Relaxed structures: In0.0625Al0.9375As0.5Sb0.5/GaAs0.375Sb0.625 on InP(001)

Each layer is strained to the substrate's lattice, and an alloy is one quasirandom cell.

A superlattice of the two layers (Al22As21Ga24In2Sb27), relaxed in r2SCAN:
96
Lattice="8.3226 0 0 0 8.3226 0 0 0 35.8865" pbc="T T T"
Al 4.143 4.162 0.546
Al 4.207 0.011 0.626
Al 0.027 4.032 0.645
In 8.267 0.107 0.75
As 6.096 0.042 2.209
Sb 2.119 4.112 2.226
Sb 6.212 4.13 2.175
Sb 2.202 0.029 2.317
Al 6.213 6.359 3.621
Al 6.114 1.975 3.738
Al 2.084 6.209 3.793
Al 2.218 2.096 3.912
As 4.223 2.044 5.321
Sb 8.278 2.047 5.286
Sb 4.207 6.258 5.315
Sb 8.259 6.285 5.294
Al 4.285 4.042 6.735
Al 4.175 0.102 6.842
Al 8.181 4.16 6.843
Al 8.319 0.012 6.951
Sb 2.118 4.142 8.241
As 2.123 0.046 8.269
As 6.209 0.033 8.271
As 6.185 4.128 8.274
Al 6.126 6.245 9.582
Al 6.221 2.078 9.679
Al 2.222 6.359 9.687
Al 2.104 1.992 9.783
As 8.286 2.111 11.039
As 4.205 2.044 11.131
Sb 8.297 6.195 11.065
As 4.217 6.287 11.136
Al 4.184 4.16 12.446
Al 8.304 4.025 12.546
Al 4.28 0.01 12.573
In 8.194 0.098 12.706
Sb 2.115 4.108 14.063
Sb 6.207 4.127 14.135
Sb 2.201 0.029 14.169
As 6.085 0.04 14.255
Al 2.084 6.205 15.632
Al 6.209 6.325 15.624
Al 6.098 2.009 15.741
Al 2.208 2.097 15.757
Sb 0.009 2.067 17.206
As 4.137 2.08 17.247
Sb 4.134 6.229 17.243
Sb 0.005 6.253 17.212
Ga 4.063 0.098 18.711
Ga 4.089 4.054 18.72
Ga 0.11 0.004 18.804
Ga 0.085 4.155 18.781
As 2.117 0.027 20.223
Sb 6.218 0.03 20.214
As 2.109 4.13 20.197
Sb 6.224 4.127 20.231
Ga 2.086 2.083 21.649
Ga 2.17 6.236 21.563
Ga 6.128 6.244 21.717
Ga 6.242 2.074 21.813
As 0.032 2.08 23.1
As 4.131 2.082 23.098
Sb 0.02 6.241 23.112
As 4.116 6.239 23.095
Ga 4.14 0.002 24.465
Ga 4.142 4.158 24.468
Ga 0.012 0.115 24.566
Ga 0.01 4.045 24.568
Sb 2.109 0.038 26.089
Sb 6.208 0.036 26.092
Sb 2.109 4.123 26.091
Sb 6.207 4.125 26.094
Ga 2.077 6.244 27.578
Ga 6.247 6.242 27.632
Ga 2.188 2.079 27.698
Ga 6.129 2.08 27.743
Sb 0.032 2.083 29.191
As 4.124 2.077 29.185
Sb 0.039 6.242 29.19
Sb 4.128 6.247 29.164
Ga 4.069 4.062 30.632
Ga 4.079 0.102 30.651
Ga 0.111 0.004 30.767
Ga 0.117 4.16 30.77
Sb 6.202 4.136 32.146
As 2.134 0.031 32.172
Sb 6.219 0.033 32.174
As 2.147 4.138 32.178
Ga 2.202 6.253 33.53
Ga 2.122 2.078 33.61
Ga 6.114 6.235 33.665
Ga 6.229 2.098 33.752
As 0.037 2.143 35.002
Sb 0.025 6.178 35.022
As 4.146 2.068 35.101
As 4.13 6.264 35.101
